Relaxed point defects in Pb2SrNdGaTi3O12 (P1)

Each is one defect in a periodic cell, named by the atoms that it adds and removes. Nearby atoms may have rearranged, and its site needn't be the most stable one. Unless it was free, the lattice is the bulk crystal's, which may come from another functional.

Al in place of one Ti atom (AlGa4Nd4O48Pb8Sr4Ti11, charge -1), loosely relaxed in r2SCAN:
80
Lattice="-0.0176 -0.0093 10.7952 8.3556 -6.8401 -0.0078 9.7005 3.397 5.3725" pbc="T T T"
O 8.226 -4.892 1.233
O 4.251 -1.226 1.21
O 6.333 -3.011 1.279
O 1.953 0.267 1.253
Ga 9.678 -5.243 2.547
Ti 5.337 -1.96 2.659
O 6.543 -0.678 2.956
O 8.332 -4.674 3.91
O 13.056 -3.125 3.915
O 11.039 -1.432 3.924
O 6.931 2.179 3.91
O 6.081 -3.23 3.978
O 4.023 -1.464 3.979
O 2.107 0.49 3.978
O 9.058 0.503 3.969
O 8.392 -2.006 5.165
O 15.321 -2.011 5.186
Ti 10.343 -0.217 5.218
Nd 8.434 -6.743 5.287
Ti 7.486 -3.546 5.309
Ti 14.401 -3.541 5.28
Pb 11.096 -3.437 5.267
Ti 3.373 -0.173 5.265
Nd 7.027 0.103 5.264
O 4.699 1.032 5.342
O 11.655 0.998 5.334
O 8.431 -4.637 6.602
O 6.164 -3.107 6.635
O 13.072 -3.149 6.616
O 10.989 -1.473 6.615
O 4.064 -1.434 6.635
O 7.004 2.19 6.601
O 2.149 0.436 6.666
O 9.088 0.401 6.661
O 6.573 -0.311 7.633
O 13.513 -0.341 7.596
Ga 12.45 -1.824 7.932
Ti 9.519 -5.392 8.049
Ga 5.512 -1.81 7.957
Pb 9.038 -1.752 7.983
Pb 15.953 -1.771 7.966
Ti 8.095 1.445 8.045
Sr 11.652 1.515 7.973
Sr 4.709 1.555 7.986
O 9.296 2.735 8.344
O 10.705 -4.096 8.374
O 4.17 -1.209 9.313
O 11.1 -1.248 9.297
O 8.189 -4.885 9.372
O 6.31 -2.898 9.384
O 13.227 -2.931 9.36
O 1.896 0.186 9.383
O 8.844 0.182 9.374
O 6.782 1.956 9.379
Nd 4.246 -3.332 10.63
O 4.168 1.427 10.623
O 11.136 1.392 10.596
Ti 7.553 -3.609 10.671
Ti 14.471 -3.593 10.68
Nd 11.206 -3.305 10.693
Ti 10.256 -0.159 10.744
Ti 3.28 -0.127 10.73
O 8.887 -2.417 10.78
O 15.81 -2.411 10.755
Pb 13.827 -0.08 10.808
Pb 6.889 -0.044 10.761
O 11.206 -1.231 12.024
O 8.888 0.285 12.033
O 6.793 1.962 12.034
O 13.251 -2.955 12.082
O 10.735 -3.767 13.04
O 9.303 3.117 13.021
Ga 8.267 1.612 13.342
Pb 13.163 -5.109 13.378
Sr 8.925 -1.861 13.377
Al 12.312 -1.915 13.425
Sr 15.785 -1.851 13.371
Pb 11.86 1.538 13.394
O 13.48 -0.564 13.688
Pb 9.636 3.336 16.123

Al in place of one Ti atom (AlGa4Nd4O48Pb8Sr4Ti11, charge +1), loosely relaxed in r2SCAN:
80
Lattice="-0.0176 -0.0093 10.7952 8.3556 -6.8401 -0.0078 9.7005 3.397 5.3725" pbc="T T T"
Pb 8.344 -6.831 -0.004
O 8.266 -4.806 1.231
O 4.257 -1.194 1.246
O 6.342 -2.967 1.266
O 1.999 0.376 1.259
Ga 9.721 -5.192 2.576
Ti 5.363 -1.945 2.653
O 6.553 -0.638 2.949
O 11.317 -1.229 3.85
O 8.355 -4.666 3.908
O 12.983 -3.309 3.907
O 6.956 2.145 3.893
O 6.11 -3.212 3.967
O 4.063 -1.459 4.001
O 9.098 0.446 3.952
O 2.139 0.514 3.997
O 15.265 -2.019 5.136
Ti 14.383 -3.565 5.247
O 8.43 -2.011 5.153
Nd 8.442 -6.751 5.269
Ti 7.497 -3.54 5.311
Ti 3.39 -0.2 5.294
Ti 10.329 -0.085 5.324
Nd 7.044 0.097 5.273
Pb 11.11 -3.533 5.414
O 4.719 0.993 5.383
O 11.625 1.124 5.421
O 11.024 -1.435 6.538
O 8.417 -4.658 6.597
O 6.139 -3.143 6.633
O 13.068 -3.144 6.611
O 7.009 2.192 6.587
O 4.037 -1.492 6.668
O 2.158 0.438 6.675
O 9.108 0.452 6.655
O 6.592 -0.321 7.645
O 13.519 -0.306 7.653
Ga 12.461 -1.811 7.921
Ti 9.526 -5.375 8.03
Ga 5.518 -1.798 7.952
Pb 16.006 -1.777 7.968
Pb 9.043 -1.737 7.985
Sr 4.745 1.557 7.983
Sr 11.672 1.606 8.007
Ti 8.096 1.5 8.053
O 10.718 -4.052 8.265
O 9.304 2.796 8.315
O 11.089 -1.27 9.243
O 6.183 -3.008 9.341
O 13.222 -2.928 9.349
O 4.14 -1.271 9.336
O 8.878 0.225 9.345
O 8.21 -4.863 9.358
O 1.919 0.252 9.384
O 6.803 1.979 9.364
Ti 7.522 -3.596 10.634
Nd 11.173 -3.349 10.573
O 4.214 1.418 10.572
O 11.173 1.379 10.604
Ti 14.469 -3.594 10.67
O 8.833 -2.385 10.675
O 15.813 -2.413 10.734
Ti 10.278 -0.177 10.729
Ti 3.301 -0.113 10.719
Pb 13.836 -0.08 10.692
Pb 6.925 -0.039 10.716
Nd 4.222 -3.308 10.752
O 11.167 -1.34 11.948
O 8.917 0.271 12.017
O 6.834 1.955 12.016
O 13.257 -2.996 12.062
O 9.341 3.092 13.024
O 10.742 -3.649 13.087
Al 12.085 -2.373 13.304
Sr 8.848 -1.852 13.331
Sr 15.876 -1.939 13.342
Ga 8.297 1.582 13.333
Pb 4.933 1.544 13.385
Pb 11.749 1.648 13.368
O 12.657 -0.768 14.158

Al in place of one Ti atom (AlGa4Nd4O48Pb8Sr4Ti11, charge +3), loosely relaxed in r2SCAN:
80
Lattice="-0.0176 -0.0093 10.7952 8.3556 -6.8401 -0.0078 9.7005 3.397 5.3725" pbc="T T T"
O 4.253 -1.253 1.146
O 1.907 0.173 1.177
O 8.366 -4.8 1.259
O 6.397 -2.936 1.288
O 11.176 -4.209 2.375
Ga 9.687 -5.392 2.561
Pb 6.343 -5.167 2.608
Ti 5.321 -1.982 2.643
Sr 8.744 -1.891 2.615
O 6.427 -0.626 2.992
O 8.434 -4.643 3.933
O 13.142 -2.821 3.935
O 3.926 -1.56 3.938
O 10.882 -1.524 3.921
O 1.986 0.247 3.94
O 6.863 2.28 3.872
O 6.129 -3.196 3.989
O 8.973 0.503 3.975
O 4.621 1.127 4.818
Ti 3.376 -0.184 5.085
O 8.372 -1.984 5.243
Ti 10.312 -0.214 5.178
O 11.659 0.961 5.207
Nd 8.389 -6.804 5.304
Ti 7.507 -3.543 5.323
Pb 11.062 -3.394 5.345
O 15.434 -1.955 5.303
Nd 7.003 0.11 5.271
Pb 9.624 3.286 5.299
Ti 14.45 -3.436 5.394
O 4.252 -1.289 6.547
O 8.448 -4.703 6.609
O 13.086 -3.123 6.642
O 11.021 -1.412 6.635
O 2.21 0.366 6.644
O 6.944 2.175 6.587
O 6.175 -3.169 6.663
O 9.133 0.484 6.656
O 13.564 -0.336 7.582
O 6.69 -0.294 7.683
Ga 5.658 -1.812 7.944
Pb 2.471 -1.595 7.856
Sr 11.578 1.385 7.891
Ti 9.512 -5.374 8.028
Ga 12.466 -1.789 7.96
Pb 9.077 -1.701 8.011
Sr 4.734 1.56 8.022
Ti 8.14 1.45 8.051
O 9.249 2.834 8.285
O 10.735 -4.128 8.367
O 4.216 -1.19 9.224
O 1.876 -0.021 9.249
O 8.27 -4.926 9.389
O 6.271 -2.988 9.37
O 13.204 -2.944 9.381
O 11.166 -1.195 9.376
O 8.985 0.322 9.401
O 6.814 1.971 9.446
Ti 14.441 -3.589 10.637
Nd 4.238 -3.341 10.642
O 4.123 1.404 10.634
Ti 7.565 -3.615 10.678
Nd 11.17 -3.358 10.679
O 8.859 -2.381 10.682
Ti 3.274 -0.166 10.748
Pb 6.821 -0.1 10.729
O 15.808 -2.453 10.766
Pb 13.874 -0.113 10.755
Ti 10.207 -0.239 10.867
O 11.224 1.27 11.17
O 8.745 0.229 12.033
O 13.237 -2.856 12.133
O 10.968 -1.45 12.102
O 6.549 1.867 12.132
O 9.257 3.041 12.987
Ga 8.22 1.556 13.336
Sr 15.869 -1.9 13.378
Al 12.177 -1.779 13.438
Pb 13.259 -4.694 13.505
O 13.058 -0.191 13.554

Al in place of one Ti atom (AlGa4Nd4O48Pb8Sr4Ti11, atomic moments summing to 0.9 μB), loosely relaxed in r2SCAN:
80
Lattice="-0.0176 -0.0093 10.7952 8.3556 -6.8401 -0.0078 9.7005 3.397 5.3725" pbc="T T T"
O 8.245 -4.88 1.24
O 4.243 -1.232 1.211
O 1.965 0.293 1.233
O 6.348 -2.994 1.278
Ga 9.701 -5.214 2.546
Sr 8.888 -1.87 2.571
Ti 5.342 -1.961 2.665
O 6.529 -0.663 2.959
O 8.354 -4.652 3.913
O 13.052 -3.091 3.922
O 10.959 -1.476 3.926
O 6.935 2.208 3.896
O 6.083 -3.229 3.975
O 4.023 -1.471 3.99
O 2.113 0.49 3.961
O 9.055 0.509 3.959
O 8.359 -2.001 5.188
O 15.332 -1.998 5.193
Ti 3.365 -0.166 5.248
Ti 10.325 -0.227 5.204
Nd 8.436 -6.745 5.275
Ti 7.475 -3.548 5.315
Ti 14.409 -3.526 5.286
Pb 11.095 -3.435 5.298
Nd 7.032 0.115 5.261
O 4.7 1.023 5.336
O 11.656 0.981 5.28
Pb 9.649 3.334 5.343
O 8.418 -4.653 6.612
O 6.126 -3.142 6.64
O 13.081 -3.138 6.62
O 11 -1.465 6.612
O 7.01 2.199 6.59
O 4.045 -1.45 6.657
O 2.153 0.421 6.659
O 9.096 0.407 6.658
O 6.576 -0.317 7.624
O 13.518 -0.327 7.609
Ga 12.456 -1.815 7.934
Ti 9.505 -5.403 8.033
Ga 5.545 -1.82 7.957
Pb 15.973 -1.779 7.968
Pb 9.044 -1.742 7.975
Ti 8.101 1.451 8.04
Sr 11.648 1.517 7.968
Sr 4.715 1.564 7.98
Pb 2.265 -1.824 8.054
O 9.303 2.742 8.336
O 10.701 -4.124 8.377
O 4.185 -1.236 9.313
O 11.1 -1.24 9.291
O 1.91 0.114 9.349
O 8.197 -4.931 9.378
O 6.283 -2.957 9.366
O 13.227 -2.923 9.358
O 8.847 0.193 9.369
O 6.788 1.965 9.369
O 4.175 1.425 10.61
O 11.144 1.394 10.628
Ti 7.548 -3.626 10.665
Ti 14.471 -3.586 10.672
Nd 4.249 -3.339 10.677
Nd 11.203 -3.303 10.673
O 8.873 -2.431 10.746
O 15.819 -2.411 10.743
Ti 10.249 -0.157 10.748
Ti 3.298 -0.125 10.746
Pb 13.811 -0.095 10.771
Pb 6.886 -0.032 10.75
O 11.166 -1.245 12.014
O 8.871 0.27 12.027
O 6.801 1.968 12.027
O 13.261 -2.935 12.082
O 10.777 -3.736 13.044
O 9.351 3.07 13.011
Ga 8.266 1.599 13.331
Pb 13.187 -5.095 13.38
Al 12.2 -1.982 13.416
Sr 15.796 -1.889 13.364
O 13.297 -0.521 13.693

Al in place of one Ti atom (AlGa4Nd4O48Pb8Sr4Ti11, charge +2, atomic moments summing to 0.9 μB), loosely relaxed in r2SCAN:
80
Lattice="-0.0176 -0.0093 10.7952 8.3556 -6.8401 -0.0078 9.7005 3.397 5.3725" pbc="T T T"
O 8.35 -4.836 1.248
O 4.255 -1.24 1.193
O 1.913 0.152 1.213
O 6.395 -2.96 1.299
O 11.157 -4.198 2.349
Ga 9.685 -5.392 2.555
Pb 6.329 -5.158 2.608
Sr 8.792 -1.841 2.589
Ti 5.319 -1.972 2.663
O 6.452 -0.625 2.982
O 8.423 -4.644 3.919
O 13.102 -2.931 3.948
O 10.923 -1.501 3.895
O 2.016 0.297 3.941
O 6.858 2.245 3.878
O 6.118 -3.213 3.989
O 3.967 -1.543 3.967
O 8.983 0.495 3.964
O 4.625 1.094 4.894
O 8.389 -1.982 5.205
Ti 3.339 -0.193 5.154
Ti 10.317 -0.221 5.18
O 11.655 0.969 5.206
Nd 8.406 -6.784 5.303
Ti 7.51 -3.534 5.315
Pb 11.063 -3.411 5.318
O 15.394 -1.963 5.272
Nd 6.999 0.102 5.268
Ti 14.437 -3.461 5.391
O 8.422 -4.667 6.612
O 6.169 -3.12 6.643
O 13.076 -3.144 6.648
O 11.016 -1.427 6.608
O 4.149 -1.331 6.601
O 2.184 0.443 6.634
O 9.115 0.457 6.648
O 6.954 2.174 6.588
O 6.619 -0.287 7.649
O 13.556 -0.346 7.594
Ga 12.458 -1.802 7.947
Ti 9.534 -5.355 8.025
Ga 5.583 -1.801 7.952
Pb 2.325 -1.713 7.989
Pb 9.063 -1.744 7.985
Ti 8.122 1.426 8.045
Sr 11.589 1.405 7.955
Sr 4.708 1.534 8.021
O 9.255 2.777 8.326
O 10.731 -4.079 8.361
O 4.212 -1.172 9.288
O 11.131 -1.232 9.319
O 1.917 0.144 9.325
O 8.241 -4.893 9.375
O 6.296 -2.936 9.38
O 13.21 -2.94 9.385
O 8.891 0.218 9.364
O 6.795 1.946 9.44
Ti 14.444 -3.605 10.638
Ti 7.572 -3.61 10.674
Nd 4.26 -3.314 10.665
Nd 11.188 -3.325 10.683
O 8.886 -2.398 10.735
Pb 6.838 -0.114 10.727
O 4.152 1.434 10.682
O 15.805 -2.467 10.768
Ti 10.223 -0.198 10.783
Ti 3.292 -0.137 10.762
Pb 13.853 -0.079 10.781
O 11.155 1.333 10.781
O 8.793 0.273 12.011
O 13.258 -2.894 12.141
O 11.074 -1.36 12.067
O 6.572 1.854 12.134
O 9.269 3.059 13.011
Ga 8.23 1.568 13.335
Al 12.242 -1.801 13.434
Sr 15.855 -1.848 13.371
Pb 13.254 -4.748 13.496
O 13.294 -0.355 13.639
Pb 9.635 3.309 16.085
